Relaxed structures: MgS0.0625Te0.9375/Cd0.625Mg0.375S0.1875Te0.8125 on CdTe(001)

Each layer is strained to the substrate's lattice, and an alloy is one quasirandom cell.

Bulk Cd0.625Mg0.375S0.1875Te0.8125, strained in its (001) plane (10 Cd, 6 Mg, 3 S and 13 Te atoms), relaxed in r2SCAN+rVV10:
32
Lattice="9.232 0 0 0 9.232 0 0 0 12.2049" pbc="T T T"
Cd 4.553 4.782 0.568
Cd 0.044 4.627 0.7
Cd 4.472 9.097 0.73
Cd 0.155 9.207 0.856
Te 6.885 4.637 2.218
S 2.345 9.225 2.248
Te 6.898 9.207 2.223
Te 2.343 4.601 2.301
Mg 2.317 2.073 3.595
Cd 2.311 7.078 3.686
Cd 6.911 2.287 3.843
Cd 6.934 6.94 3.87
Te 0.102 2.278 5.343
Te 4.503 2.29 5.326
Te 0.069 6.947 5.393
Te 4.559 6.961 5.385
Mg 0.056 4.617 6.918
Mg 4.562 4.611 6.866
Cd 4.462 0.03 7.011
Cd 0.172 9.224 7.055
Te 6.907 0.013 8.445
Te 6.897 4.627 8.414
Te 2.336 4.651 8.505
S 2.342 9.196 8.52
Mg 2.314 2.119 9.744
Mg 2.493 7.111 9.913
Mg 6.911 2.309 9.977
Cd 6.748 6.951 10.074
Te 0.068 2.25 11.385
Te 4.54 2.266 11.405
Te 0.073 6.973 11.362
S 4.501 6.992 11.397

A superlattice of the two layers (17 Cd, 31 Mg, 6 S and 42 Te atoms), relaxed in r2SCAN:
96
Lattice="9.232 0 0 0 9.232 0 0 0 36.9723" pbc="T T T"
Mg 0.058 4.576 0.752
Mg 4.549 4.591 0.784
Mg 0.2 0.039 0.979
Mg 4.413 0.022 1.015
Te 6.932 0.016 2.304
Te 6.929 4.601 2.265
S 2.297 0.013 2.384
Te 2.294 4.603 2.402
Mg 2.298 7.112 3.726
Mg 2.303 2.12 3.753
Mg 6.928 6.925 3.831
Mg 6.925 2.308 3.864
Te 4.585 6.948 5.35
Te 0.028 2.285 5.383
Te 4.584 2.285 5.376
Te 0.026 6.948 5.364
Mg 0.014 4.622 6.928
Mg 4.6 4.624 6.92
Mg 4.621 9.226 6.961
Mg 9.222 9.227 6.968
Te 2.309 4.62 8.514
Te 6.921 4.62 8.526
Te 2.308 9.229 8.523
Te 6.92 9.23 8.537
Mg 2.309 2.314 10.079
Mg 6.921 2.294 10.122
Mg 2.307 6.919 10.087
Mg 6.923 6.939 10.128
Te 0.023 2.279 11.676
Te 4.591 2.277 11.682
Te 0.023 6.956 11.686
Te 4.591 6.956 11.685
Mg 0.002 4.615 13.199
Mg 4.611 4.617 13.199
Mg 0.185 0.005 13.309
Mg 4.429 0 13.313
Te 6.924 0 14.658
Te 2.307 4.616 14.749
S 2.306 9.23 14.668
Te 6.923 4.616 14.779
Mg 2.31 2.102 16.054
Mg 2.302 7.128 16.051
Mg 6.92 2.252 16.282
Mg 6.935 6.979 16.282
Te 0.074 2.233 17.713
Te 4.54 2.24 17.723
Te 0.08 6.993 17.733
Te 4.542 7.001 17.727
Cd 0.047 4.606 19.265
Cd 4.559 4.618 19.269
Cd 0.158 0.006 19.458
Cd 4.461 0.008 19.469
S 2.301 0.032 20.937
Te 6.933 0.011 20.901
Te 2.3 4.568 20.948
Te 6.927 4.602 20.87
Mg 2.287 2.085 22.313
Cd 2.302 7.068 22.336
Cd 6.934 6.93 22.505
Cd 6.952 2.296 22.558
Te 4.51 2.291 23.997
Te 4.559 6.947 24.034
Te 0.114 2.283 24.086
Te 0.062 6.94 24.061
Mg 4.565 4.606 25.545
Mg 0.058 4.631 25.621
Cd 4.466 0.019 25.679
Cd 0.17 9.204 25.756
Te 6.901 0.011 27.141
Te 6.894 4.626 27.1
Te 2.346 4.653 27.193
S 2.354 9.191 27.21
Mg 2.331 2.114 28.437
Mg 2.51 7.114 28.604
Mg 6.916 2.313 28.669
Cd 6.753 6.945 28.771
Te 0.075 2.26 30.075
Te 4.549 2.276 30.1
Te 0.086 6.969 30.059
S 4.503 6.991 30.092
Cd 4.551 4.789 31.488
Cd 0.041 4.63 31.626
Cd 4.47 9.101 31.628
Cd 0.156 9.212 31.756
Te 6.891 9.199 33.127
Te 2.346 4.61 33.23
Te 6.878 4.646 33.155
S 2.348 9.23 33.156
Mg 2.344 2.073 34.508
Cd 2.312 7.09 34.623
Cd 6.883 2.274 34.759
Cd 6.919 6.952 34.815
Te 0.105 2.231 36.207
Te 4.496 2.227 36.288
Te 0.067 6.997 36.342
Te 4.547 6.997 36.362
